Relaxed structures from a DFT study of these cases:
- isopropoxodimethylaluminium adsorbed on a full inhibitor layer of (dimethylamino)trimethylsilane (bound by SiMe3(NMe2) + H* → SiC3H9* + C2H7N; 2.7 per nm²) on amorphous Al2O3 with 7.2 OH per nm²
- the reaction O-H* + AlMe2(OiPr) → O-AlMe2* + iPrOH (AlMe2(OiPr) = isopropoxodimethylaluminium) at a full inhibitor layer of (dimethylamino)trimethylsilane (bound by SiMe3(NMe2) + H* → SiC3H9* + C2H7N; 2.7 per nm²) on amorphous Al2O3 with 7.2 OH per nm²
- the reaction O-H* + AlMe2(OiPr) → O-AlMe(OiPr)* + CH4 (AlMe2(OiPr) = isopropoxodimethylaluminium) at a full inhibitor layer of (dimethylamino)trimethylsilane (bound by SiMe3(NMe2) + H* → SiC3H9* + C2H7N; 2.7 per nm²) on amorphous Al2O3 with 7.2 OH per nm²
- the reaction O-[C3H9Si]* + AlMe2(OiPr) → O-AlMe(OiPr)* + [C3H9Si]Me (AlMe2(OiPr) = isopropoxodimethylaluminium) at a full inhibitor layer of (dimethylamino)trimethylsilane (bound by SiMe3(NMe2) + H* → SiC3H9* + C2H7N; 2.7 per nm²) on amorphous Al2O3 with 7.2 OH per nm²
- isopropoxodimethylaluminium adsorbed on a full inhibitor layer of (dimethylamino)trimethylsilane (bound by SiMe3(NMe2) + H* → SiC3H9* + C2H7N; 2.7 per nm²), less one molecule per cell, on amorphous Al2O3 with 7.2 OH per nm²
- the reaction O-H* + AlMe2(OiPr) → O-AlMe2* + iPrOH (AlMe2(OiPr) = isopropoxodimethylaluminium) at a full inhibitor layer of (dimethylamino)trimethylsilane (bound by SiMe3(NMe2) + H* → SiC3H9* + C2H7N; 2.7 per nm²), less one molecule per cell, on amorphous Al2O3 with 7.2 OH per nm²
- the reaction O-H* + AlMe2(OiPr) → O-AlMe(OiPr)* + CH4 (AlMe2(OiPr) = isopropoxodimethylaluminium) at a full inhibitor layer of (dimethylamino)trimethylsilane (bound by SiMe3(NMe2) + H* → SiC3H9* + C2H7N; 2.7 per nm²), less one molecule per cell, on amorphous Al2O3 with 7.2 OH per nm²
- the reaction O-[C3H9Si]* + AlMe2(OiPr) → O-AlMe(OiPr)* + [C3H9Si]Me (AlMe2(OiPr) = isopropoxodimethylaluminium) at a full inhibitor layer of (dimethylamino)trimethylsilane (bound by SiMe3(NMe2) + H* → SiC3H9* + C2H7N; 2.7 per nm²), less one molecule per cell, on amorphous Al2O3 with 7.2 OH per nm²

They can include metastable forms and reference structures, such as a clean host or a free molecule. Learned potentials proposed many of the starting structures, and made any amorphous part.

A slab (Al37C14H51O62Si3), relaxed in r2SCAN+rVV10 with the first 52 atoms held:
167
Lattice="10.3634 0 0 -0.0736 10.699 0 0 0 30" pbc="T T F"
H 0.559 4.656 6
H 9.607 0.713 6.199
H 5.632 10.403 6.731
O 0.467 5.129 6.829
O 9.748 10.666 6.761
H 9.216 6.821 7.071
O 5.081 10.394 7.52
H 5.85 3.325 7.611
H 1.074 0.032 7.696
O 8.667 6.339 7.703
O 9.895 2.857 7.856
O 7.309 9.059 7.923
O 7.394 1.112 8.008
O 5.21 2.731 8.013
O 2.407 3.369 8.13
Al 9.449 4.684 8.081
Al 1.776 5.05 8.104
O 2.843 6.349 8.106
Al 8.641 10.293 8.097
O 1.708 0.529 8.281
Al 1.059 2.227 8.485
Al 5.694 1.061 8.626
O 7.882 4.029 8.639
O 9.609 8.793 8.656
Al 8.473 2.212 8.85
Al 5.698 9.097 8.78
Al 8.071 7.672 8.858
O 3.776 9.044 9.201
Al 3.864 3.176 9.336
O 0.419 4.942 9.326
O 9.387 0.712 9.424
Al 3.141 7.388 9.432
O 4.031 1.361 9.509
O 6.329 7.542 9.528
Al 2.936 10.63 9.5
O 5.972 10.427 9.972
Al 6.879 4.149 10.114
O 0.801 2.328 10.245
O 5.134 4.168 10.174
Al 10.305 8.272 10.16
O 1.593 7.613 10.329
O 9.011 7.104 10.36
O 7.605 2.534 10.503
O 2.728 4.054 10.619
Al 0.226 0.58 10.739
O 4.096 6.629 10.674
Al 0.954 4.024 10.781
O 1.936 10.629 10.955
O 7.274 5.504 11.122
Al 5.875 6.843 11.183
O 9.971 9.604 11.252
Al 4.009 4.947 11.604
Al 5.874 10.117 11.64
Al 8.89 5.923 11.7
O 10.062 4.55 11.949
Al 8.002 1.809 12.093
Al 2 7.282 12.084
O 9.722 1.305 12.206
O 6.373 8.459 12.201
O 4.382 10.536 12.51
O 6.872 0.539 12.593
O 2.474 5.65 12.559
O 5.242 5.968 12.608
O 0.294 7.453 12.678
Al 2.543 10.396 12.699
O 4.487 3.602 12.807
Al 10.095 9.151 12.901
O 2.752 8.533 13.082
O 7.598 3.112 13.173
O 2.298 1.435 13.304
O 8.631 5.936 13.504
O 0.881 10.24 13.546
Al 0.358 1.226 13.73
Al 3.502 2.547 13.794
Al 6.009 3.346 13.803
Al 9.703 4.344 13.824
Al 7.089 8.543 13.879
Al 5.373 0.234 14.039
O 8.835 8.618 13.968
Al 2.263 5.39 14.295
Al 5.158 6.157 14.307
O 0.222 2.891 14.359
Al 9.972 7.054 14.437
O 5.06 1.909 14.484
O 0.557 5.52 14.525
H 1.608 3.335 14.829
O 2.575 3.707 14.797
O 3.519 6.536 14.846
O 6.513 7.164 14.78
O 6.632 10.011 14.835
O 6.049 4.736 14.912
O 3.874 9.993 14.922
O 9.388 0.873 14.959
Al 2.873 8.313 14.956
Al 7.657 5.638 15.088
O 1.028 8.015 15.212
O 8.642 4.164 15.341
Al 8.095 0.008 15.766
Al 9.238 2.537 15.807
O 8.876 6.761 15.934
H 3.851 10.188 15.87
H 0.978 8.012 16.179
H 8.574 7.596 16.336
O 7.666 1.62 16.476
O 3.058 8.361 16.715
O 8.498 9.515 16.931
H 4.898 2.202 16.968
H 0.728 5.682 16.97
O 10.246 2.655 17.201
H 5.552 3.818 17.234
H 6.191 7.544 17.18
H 7.195 1.835 17.304
H 2.215 4.795 17.338
H 5.437 10.331 17.397
H 3.824 3.509 17.474
H 1.334 9.713 17.463
H 0.671 0.629 17.607
C 4.824 3.089 17.597
H 5.111 6.19 17.586
C 1.265 5.142 17.752
C 5.448 7.184 17.895
Si 4.011 8.378 18.028
H 3.979 0.16 18.126
C 0.681 10.342 18.072
H 8.574 5.183 18.164
C 4.703 10.111 18.18
Si 9.359 9.612 18.326
Si 0.184 3.743 18.371
H 9.954 7.211 18.484
H 1.494 5.845 18.556
C 8.933 4.499 18.94
H 5.938 7.073 18.867
C 5.098 2.747 19.043
H 1.177 10.478 19.038
H 8.62 1.072 19.135
O 6.394 2.155 19.134
H 8.162 3.743 19.095
C 9.423 7.932 19.107
H 5.205 10.268 19.135
H 8.418 7.535 19.272
H 4.349 2.01 19.377
H 2.038 2.472 19.392
C 8.512 0.055 19.525
H 7.401 10.401 19.513
C 3.065 7.96 19.588
H 2.043 8.342 19.569
H 5.769 4.695 19.67
H 3.017 6.881 19.746
C 1.089 2.874 19.761
H 4.018 4.443 19.845
C 4.998 3.97 19.942
H 9.035 5.073 19.864
H 9.932 7.967 20.074
H 0.518 2.038 20.171
H 3.567 8.394 20.457
H 8.884 10.661 20.518
H 1.315 3.558 20.585
Al 6.925 1.523 20.683
H 5.133 3.704 20.996
H 4.638 0.418 21.252
H 9.035 2.946 21.268
H 5.862 9.969 21.525
C 5.668 0.329 21.608
C 8.179 2.524 21.793
H 7.661 3.363 22.272
H 8.563 1.898 22.606
H 5.657 0.557 22.678

A slab (Al37C14H51O62Si3), relaxed in r2SCAN+rVV10 with the first 52 atoms held:
167
Lattice="10.3634 0 0 -0.0736 10.699 0 0 0 30" pbc="T T F"
H 0.559 4.656 6
H 9.607 0.713 6.199
H 5.632 10.403 6.731
O 0.467 5.129 6.829
O 9.748 10.666 6.761
H 9.216 6.821 7.071
O 5.081 10.394 7.52
H 5.85 3.325 7.611
H 1.074 0.032 7.696
O 8.667 6.339 7.703
O 9.895 2.857 7.856
O 7.309 9.059 7.923
O 7.394 1.112 8.008
O 5.21 2.731 8.013
O 2.407 3.369 8.13
Al 9.449 4.684 8.081
Al 1.776 5.05 8.104
O 2.843 6.349 8.106
Al 8.641 10.293 8.097
O 1.708 0.529 8.281
Al 1.059 2.227 8.485
Al 5.694 1.061 8.626
O 7.882 4.029 8.639
O 9.609 8.793 8.656
Al 8.473 2.212 8.85
Al 5.698 9.097 8.78
Al 8.071 7.672 8.858
O 3.776 9.044 9.201
Al 3.864 3.176 9.336
O 0.419 4.942 9.326
O 9.387 0.712 9.424
Al 3.141 7.388 9.432
O 4.031 1.361 9.509
O 6.329 7.542 9.528
Al 2.936 10.63 9.5
O 5.972 10.427 9.972
Al 6.879 4.149 10.114
O 0.801 2.328 10.245
O 5.134 4.168 10.174
Al 10.305 8.272 10.16
O 1.593 7.613 10.329
O 9.011 7.104 10.36
O 7.605 2.534 10.503
O 2.728 4.054 10.619
Al 0.226 0.58 10.739
O 4.096 6.629 10.674
Al 0.954 4.024 10.781
O 1.936 10.629 10.955
O 7.274 5.504 11.122
Al 5.875 6.843 11.183
O 9.971 9.604 11.252
Al 4.009 4.947 11.604
Al 5.879 10.12 11.639
Al 8.89 5.924 11.699
O 10.064 4.551 11.953
Al 8.005 1.815 12.092
Al 1.999 7.281 12.085
O 9.725 1.307 12.209
O 6.372 8.454 12.188
O 4.381 10.542 12.495
O 6.871 0.551 12.586
O 2.474 5.649 12.565
O 5.239 5.969 12.611
O 0.292 7.451 12.682
Al 2.547 10.394 12.701
O 4.488 3.601 12.81
Al 10.096 9.149 12.901
O 2.756 8.527 13.083
O 7.603 3.115 13.177
O 2.293 1.443 13.304
O 8.629 5.941 13.503
O 0.889 10.236 13.535
Al 0.369 1.222 13.728
Al 3.499 2.553 13.798
Al 6.01 3.342 13.809
Al 9.7 4.35 13.827
Al 7.077 8.524 13.864
Al 5.354 0.238 14.03
O 8.824 8.627 13.963
Al 2.258 5.399 14.302
Al 5.148 6.152 14.312
O 0.207 2.888 14.369
Al 9.968 7.057 14.446
O 5.052 1.911 14.499
O 0.554 5.523 14.535
H 1.612 3.342 14.845
O 2.573 3.714 14.807
O 6.504 7.156 14.781
O 6.6 9.987 14.795
O 6.044 4.732 14.917
O 3.512 6.543 14.863
O 3.828 10.031 14.894
O 9.424 0.837 14.965
Al 2.862 8.328 14.963
Al 7.652 5.643 15.086
O 1.017 8.026 15.212
O 8.64 4.172 15.345
Al 8.014 10.665 15.697
Al 9.223 2.524 15.771
H 3.77 10.268 15.831
O 8.864 6.769 15.933
H 0.933 8.099 16.173
O 7.598 1.62 16.276
H 8.557 7.606 16.332
O 3.053 8.421 16.717
H 6.91 1.929 16.87
O 8.406 9.48 16.891
H 0.581 5.599 17.079
O 10.125 2.598 17.238
H 6.16 7.754 17.192
H 5.348 10.562 17.332
H 4.415 4.012 17.355
H 2.081 4.714 17.409
H 0.576 0.494 17.478
H 5.038 2.378 17.488
H 6.129 3.779 17.561
H 1.215 9.569 17.59
C 1.135 5.052 17.845
H 5.155 6.417 17.796
H 3.801 0.354 17.889
C 5.152 3.394 17.874
C 5.465 7.451 17.979
Si 3.983 8.594 18.037
C 0.541 10.278 18.073
C 4.571 10.378 18.084
Si 9.188 9.609 18.343
Si 0.134 3.596 18.458
H 9.788 7.195 18.466
H 8.326 4.792 18.574
H 1.374 5.743 18.657
H 6.006 7.473 18.929
H 0.994 10.544 19.032
H 4.983 10.686 19.048
H 8.321 1.083 19.062
C 9.283 7.914 19.115
H 2.071 2.262 19.252
C 8.926 4.214 19.284
H 8.293 7.511 19.34
C 8.326 0.068 19.466
H 2.505 7.286 19.541
H 8.324 3.376 19.649
C 3.033 8.239 19.607
H 7.214 10.462 19.61
C 1.187 2.702 19.728
Al 4.983 3.439 19.814
H 2.297 9.011 19.83
H 9.144 4.867 20.133
H 9.846 7.959 20.052
H 0.648 1.891 20.223
H 8.8 0.109 20.452
H 1.525 3.398 20.502
H 3.721 8.176 20.454
O 5.346 1.967 20.586
H 3.535 5.413 20.551
H 5.227 5.799 20.753
C 4.493 4.996 20.872
H 5.815 10.277 21.625
H 4.07 10.581 21.631
H 4.417 4.777 21.94
C 5.355 1.635 21.966
C 5.089 0.146 22.107
H 7.499 1.532 22.059
H 4.549 2.182 22.48
H 6.837 3.118 22.486
C 6.685 2.04 22.58
H 4.969 10.554 23.158
H 6.728 1.778 23.639

A slab (Al37C14H51O62Si3), relaxed in r2SCAN+rVV10 with the first 52 atoms held:
167
Lattice="10.3634 0 0 -0.0736 10.699 0 0 0 30" pbc="T T F"
H 0.559 4.656 6
H 9.607 0.713 6.199
H 5.632 10.403 6.731
O 0.467 5.129 6.829
O 9.748 10.666 6.761
H 9.216 6.821 7.071
O 5.081 10.394 7.52
H 5.85 3.325 7.611
H 1.074 0.032 7.696
O 8.667 6.339 7.703
O 9.895 2.857 7.856
O 7.309 9.059 7.923
O 7.394 1.112 8.008
O 5.21 2.731 8.013
O 2.407 3.369 8.13
Al 9.449 4.684 8.081
Al 1.776 5.05 8.104
O 2.843 6.349 8.106
Al 8.641 10.293 8.097
O 1.708 0.529 8.281
Al 1.059 2.227 8.485
Al 5.694 1.061 8.626
O 7.882 4.029 8.639
O 9.609 8.793 8.656
Al 8.473 2.212 8.85
Al 5.698 9.097 8.78
Al 8.071 7.672 8.858
O 3.776 9.044 9.201
Al 3.864 3.176 9.336
O 0.419 4.942 9.326
O 9.387 0.712 9.424
Al 3.141 7.388 9.432
O 4.031 1.361 9.509
O 6.329 7.542 9.528
Al 2.936 10.63 9.5
O 5.972 10.427 9.972
Al 6.879 4.149 10.114
O 0.801 2.328 10.245
O 5.134 4.168 10.174
Al 10.305 8.272 10.16
O 1.593 7.613 10.329
O 9.011 7.104 10.36
O 7.605 2.534 10.503
O 2.728 4.054 10.619
Al 0.226 0.58 10.739
O 4.096 6.629 10.674
Al 0.954 4.024 10.781
O 1.936 10.629 10.955
O 7.274 5.504 11.122
Al 5.875 6.843 11.183
O 9.971 9.604 11.252
Al 4.009 4.947 11.604
Al 5.876 10.117 11.639
Al 8.891 5.924 11.701
O 10.06 4.549 11.951
Al 8.004 1.811 12.093
Al 1.998 7.28 12.083
O 9.723 1.305 12.206
O 6.371 8.459 12.204
O 4.382 10.542 12.5
O 6.868 0.545 12.595
O 2.473 5.649 12.561
O 5.24 5.97 12.608
O 0.29 7.45 12.677
Al 2.545 10.396 12.701
O 4.491 3.596 12.799
Al 10.094 9.149 12.901
O 2.752 8.531 13.077
O 7.604 3.113 13.174
O 2.295 1.439 13.3
O 8.627 5.934 13.506
O 0.882 10.239 13.546
Al 0.359 1.226 13.728
Al 3.502 2.548 13.788
Al 6.01 3.348 13.799
Al 9.698 4.34 13.826
Al 7.084 8.54 13.884
Al 5.372 0.241 14.031
O 8.831 8.618 13.969
Al 2.26 5.396 14.298
Al 5.154 6.161 14.307
O 0.215 2.888 14.364
Al 9.968 7.051 14.442
O 5.059 1.913 14.491
O 0.554 5.516 14.53
H 1.62 3.339 14.84
O 2.58 3.711 14.794
O 3.516 6.541 14.849
O 6.507 7.165 14.79
O 6.62 10.01 14.833
O 6.047 4.738 14.9
Al 2.87 8.322 14.95
O 3.848 10.016 14.895
O 9.388 0.865 14.955
Al 7.653 5.636 15.09
O 1.024 8.013 15.209
O 8.637 4.159 15.349
Al 9.246 2.531 15.807
H 3.791 10.258 15.83
Al 8.02 10.697 15.756
O 8.872 6.757 15.937
H 0.971 8.03 16.175
H 8.568 7.594 16.337
O 7.676 1.607 16.483
O 3.051 8.386 16.706
H 5.221 2.878 16.876
O 8.486 9.488 16.91
H 0.873 5.623 17.002
O 10.259 2.638 17.199
H 6.253 8.045 17.206
H 7.207 1.828 17.31
H 2.292 4.619 17.344
H 5.213 0.046 17.362
H 6.181 4.214 17.528
H 4.41 4.322 17.497
H 1.269 9.732 17.461
H 0.602 0.639 17.658
C 5.254 3.646 17.65
C 1.381 5.042 17.776
H 5.382 6.598 17.759
H 3.563 0.371 17.935
C 5.57 7.657 17.965
Si 3.965 8.62 18.023
C 0.622 10.341 18.097
C 4.38 10.453 18.098
H 8.636 5.147 18.193
Si 9.314 9.576 18.325
Si 0.235 3.692 18.389
H 10.035 7.208 18.462
H 1.673 5.724 18.578
H 6.075 7.711 18.936
C 5.236 3.026 19.029
C 9.006 4.477 18.976
H 4.857 0.042 19.07
H 4.344 2.386 19.122
C 9.432 7.883 19.073
H 1.127 10.45 19.061
H 8.537 1.004 19.173
O 6.399 2.209 19.158
H 8.239 3.722 19.158
H 8.448 7.423 19.186
H 2.033 2.335 19.42
H 7.287 10.338 19.444
H 1.991 8.305 19.523
C 8.328 10.672 19.518
C 3.06 8.098 19.577
H 3.185 7.026 19.747
C 1.102 2.783 19.78
H 9.128 5.066 19.888
H 4.286 4.706 20.003
C 5.182 4.09 20.117
H 6.062 4.735 20.058
H 9.895 7.929 20.063
H 0.489 1.979 20.195
H 3.459 8.616 20.454
H 8.717 10.543 20.532
H 1.354 3.464 20.599
Al 6.851 1.513 20.701
H 5.142 3.645 21.117
H 5.523 9.986 21.226
H 8.962 2.908 21.319
H 4.504 0.652 21.36
C 5.534 0.33 21.553
C 8.142 2.421 21.849
H 7.638 3.198 22.435
H 5.668 0.327 22.639
H 8.58 1.727 22.573

A slab (Al36C9H38O61Si3), relaxed in r2SCAN+rVV10 with the first 52 atoms held:
147
Lattice="10.3634 0 0 -0.0736 10.699 0 0 0 27.5" pbc="T T F"
H 0.559 4.656 6
H 9.607 0.713 6.199
H 5.632 10.403 6.731
O 0.467 5.129 6.829
O 9.748 10.666 6.761
H 9.216 6.821 7.071
O 5.081 10.394 7.52
H 5.85 3.325 7.611
H 1.074 0.032 7.696
O 8.667 6.339 7.703
O 9.895 2.857 7.856
O 7.309 9.059 7.923
O 7.394 1.112 8.008
O 5.21 2.731 8.013
O 2.407 3.369 8.13
Al 9.449 4.684 8.081
Al 1.776 5.05 8.104
O 2.843 6.349 8.106
Al 8.641 10.293 8.097
O 1.708 0.529 8.281
Al 1.059 2.227 8.485
Al 5.694 1.061 8.626
O 7.882 4.029 8.639
O 9.609 8.793 8.656
Al 8.473 2.212 8.85
Al 5.698 9.097 8.78
Al 8.071 7.672 8.858
O 3.776 9.044 9.201
Al 3.864 3.176 9.336
O 0.419 4.942 9.326
O 9.387 0.712 9.424
Al 3.141 7.388 9.432
O 4.031 1.361 9.509
O 6.329 7.542 9.528
Al 2.936 10.63 9.5
O 5.972 10.427 9.972
Al 6.879 4.149 10.114
O 0.801 2.328 10.245
O 5.134 4.168 10.174
Al 10.305 8.272 10.16
O 1.593 7.613 10.329
O 9.011 7.104 10.36
O 7.605 2.534 10.503
O 2.728 4.054 10.619
Al 0.226 0.58 10.739
O 4.096 6.629 10.674
Al 0.954 4.024 10.781
O 1.936 10.629 10.955
O 7.274 5.504 11.122
Al 5.875 6.843 11.183
O 9.971 9.604 11.252
Al 4.009 4.947 11.604
Al 5.878 10.118 11.639
Al 8.89 5.925 11.7
O 10.065 4.554 11.953
Al 8.002 1.814 12.093
Al 1.999 7.282 12.085
O 9.723 1.309 12.204
O 6.372 8.453 12.19
O 4.383 10.542 12.497
O 6.87 0.547 12.59
O 2.474 5.651 12.565
O 5.24 5.968 12.612
O 0.293 7.454 12.684
Al 2.548 10.396 12.701
O 4.486 3.603 12.811
Al 10.096 9.152 12.902
O 2.756 8.53 13.081
O 7.592 3.114 13.174
O 2.292 1.446 13.297
O 8.632 5.944 13.503
O 0.889 10.24 13.537
Al 0.367 1.226 13.721
Al 3.496 2.553 13.795
Al 6.006 3.344 13.814
Al 9.708 4.357 13.827
Al 7.078 8.524 13.865
Al 5.361 0.242 14.03
O 8.826 8.631 13.968
Al 2.262 5.4 14.303
Al 5.149 6.152 14.314
O 0.21 2.89 14.365
Al 9.97 7.06 14.449
O 5.047 1.913 14.501
O 0.559 5.527 14.538
O 2.576 3.715 14.807
O 6.508 7.153 14.78
O 6.602 9.985 14.803
O 9.41 0.846 14.947
H 1.618 3.344 14.851
O 6.038 4.729 14.932
O 3.513 6.547 14.86
O 3.83 10.037 14.893
Al 2.865 8.329 14.958
Al 7.652 5.641 15.088
O 1.019 8.03 15.215
O 8.641 4.171 15.334
Al 8.021 10.665 15.699
Al 9.223 2.525 15.76
H 3.762 10.273 15.829
O 8.867 6.766 15.934
H 0.937 8.1 16.176
O 7.587 1.621 16.276
H 8.563 7.599 16.341
O 3.064 8.428 16.709
O 8.438 9.503 16.903
H 6.994 1.881 16.983
H 0.656 5.567 17.068
O 10.111 2.593 17.23
H 6.239 7.941 17.219
H 2.083 4.625 17.536
H 5.228 10.641 17.458
H 1.2 9.662 17.565
H 0.573 0.592 17.671
H 5.312 6.497 17.685
C 1.126 5.022 17.89
C 5.535 7.537 17.949
Si 3.973 8.564 18.044
H 3.684 0.341 18.085
H 8.261 4.934 18.22
C 0.547 10.311 18.153
C 4.473 10.376 18.209
Si 9.196 9.618 18.368
Si 0.001 3.636 18.45
H 9.858 7.221 18.486
H 1.334 5.728 18.696
H 6.031 7.524 18.924
C 8.724 4.348 19.019
H 8.248 1.056 19.1
C 9.29 7.913 19.112
H 1.024 10.449 19.127
H 4.909 10.599 19.185
H 8.029 3.554 19.308
H 8.3 7.478 19.257
C 8.28 0.036 19.492
H 1.769 2.311 19.582
H 3.03 6.924 19.628
C 3.037 8.015 19.566
H 2.002 8.356 19.57
H 7.182 10.376 19.608
C 0.813 2.748 19.882
H 8.842 5.01 19.88
H 9.783 7.95 20.088
H 0.186 1.941 20.266
H 8.728 0.084 20.488
H 3.52 8.39 20.472
H 1.009 3.441 20.705

A slab (Al36C9H38O61Si3), relaxed in r2SCAN+rVV10 with the first 52 atoms held:
147
Lattice="10.3634 0 0 -0.0736 10.699 0 0 0 27.5" pbc="T T F"
H 0.559 4.656 6
H 9.607 0.713 6.199
H 5.632 10.403 6.731
O 0.467 5.129 6.829
O 9.748 10.666 6.761
H 9.216 6.821 7.071
O 5.081 10.394 7.52
H 5.85 3.325 7.611
H 1.074 0.032 7.696
O 8.667 6.339 7.703
O 9.895 2.857 7.856
O 7.309 9.059 7.923
O 7.394 1.112 8.008
O 5.21 2.731 8.013
O 2.407 3.369 8.13
Al 9.449 4.684 8.081
Al 1.776 5.05 8.104
O 2.843 6.349 8.106
Al 8.641 10.293 8.097
O 1.708 0.529 8.281
Al 1.059 2.227 8.485
Al 5.694 1.061 8.626
O 7.882 4.029 8.639
O 9.609 8.793 8.656
Al 8.473 2.212 8.85
Al 5.698 9.097 8.78
Al 8.071 7.672 8.858
O 3.776 9.044 9.201
Al 3.864 3.176 9.336
O 0.419 4.942 9.326
O 9.387 0.712 9.424
Al 3.141 7.388 9.432
O 4.031 1.361 9.509
O 6.329 7.542 9.528
Al 2.936 10.63 9.5
O 5.972 10.427 9.972
Al 6.879 4.149 10.114
O 0.801 2.328 10.245
O 5.134 4.168 10.174
Al 10.305 8.272 10.16
O 1.593 7.613 10.329
O 9.011 7.104 10.36
O 7.605 2.534 10.503
O 2.728 4.054 10.619
Al 0.226 0.58 10.739
O 4.096 6.629 10.674
Al 0.954 4.024 10.781
O 1.936 10.629 10.955
O 7.274 5.504 11.122
Al 5.875 6.843 11.183
O 9.971 9.604 11.252
Al 4.009 4.947 11.604
Al 5.878 10.123 11.642
Al 8.89 5.927 11.703
O 10.063 4.552 11.953
Al 8.007 1.817 12.091
Al 1.994 7.282 12.085
O 9.727 1.311 12.201
O 6.371 8.454 12.193
O 4.379 10.534 12.51
O 6.869 0.558 12.582
O 2.472 5.651 12.557
O 5.238 5.97 12.615
O 0.284 7.446 12.679
Al 2.541 10.389 12.694
O 4.499 3.595 12.801
Al 10.09 9.145 12.902
O 2.747 8.528 13.087
O 7.612 3.118 13.179
O 2.298 1.434 13.3
O 8.624 5.933 13.511
O 0.884 10.236 13.531
Al 0.371 1.222 13.716
Al 3.503 2.549 13.784
Al 6.016 3.334 13.809
Al 9.698 4.347 13.825
Al 7.072 8.519 13.871
Al 5.344 0.23 14.047
O 8.821 8.621 13.968
Al 2.254 5.398 14.291
Al 5.148 6.145 14.318
O 0.224 2.888 14.358
O 5.049 1.909 14.499
O 0.553 5.523 14.534
Al 9.963 7.053 14.454
H 1.599 3.337 14.794
O 2.569 3.713 14.775
O 6.501 7.152 14.795
O 6.607 9.993 14.79
O 9.41 0.845 14.934
O 6.045 4.72 14.924
O 3.506 6.541 14.859
O 3.855 10 14.93
Al 2.855 8.321 14.969
Al 7.655 5.626 15.098
O 1.006 8.038 15.21
O 8.657 4.16 15.356
Al 8.018 10.674 15.688
Al 9.258 2.518 15.782
O 8.859 6.765 15.943
H 3.829 10.17 15.885
H 0.901 8.154 16.164
O 7.623 1.627 16.304
H 8.542 7.604 16.329
O 3.038 8.419 16.73
O 8.381 9.494 16.892
H 7.06 1.858 17.045
H 2.963 2.377 16.998
H 1.974 5.221 17.126
O 10.215 2.512 17.21
H 5.765 6.75 17.155
H 0.237 5.449 17.364
H 5.862 9.619 17.509
H 0.664 0.113 17.58
H 4.379 5.721 17.572
C 1.143 5.032 17.811
C 4.969 6.586 17.887
C 2.612 2.368 18.034
H 1.053 9.146 17.962
Si 3.934 8.143 18.056
Si 0.937 3.206 18.194
C 5.104 9.583 18.296
C 0.447 9.992 18.289
H 4.564 10.536 18.318
H 2.575 1.332 18.375
Si 8.991 9.632 18.421
H 3.36 2.895 18.635
H 1.36 5.583 18.728
H 5.447 6.334 18.837
H 9.157 7.184 18.761
H 8.665 1.309 18.917
H 5.632 9.491 19.248
H 7.199 0.374 19.283
C 8.288 0.37 19.331
C 8.678 8.012 19.292
H 0.852 10.316 19.251
H 7.61 7.791 19.356
H 1.976 7.454 19.47
C 2.902 8.012 19.614
C 0.379 3.045 19.972
H 2.636 8.999 19.995
H 9.766 3.513 20.127
H 0.296 2 20.279
H 9.078 8.026 20.309
H 8.571 0.348 20.388
H 3.479 7.504 20.392
H 1.089 3.534 20.644
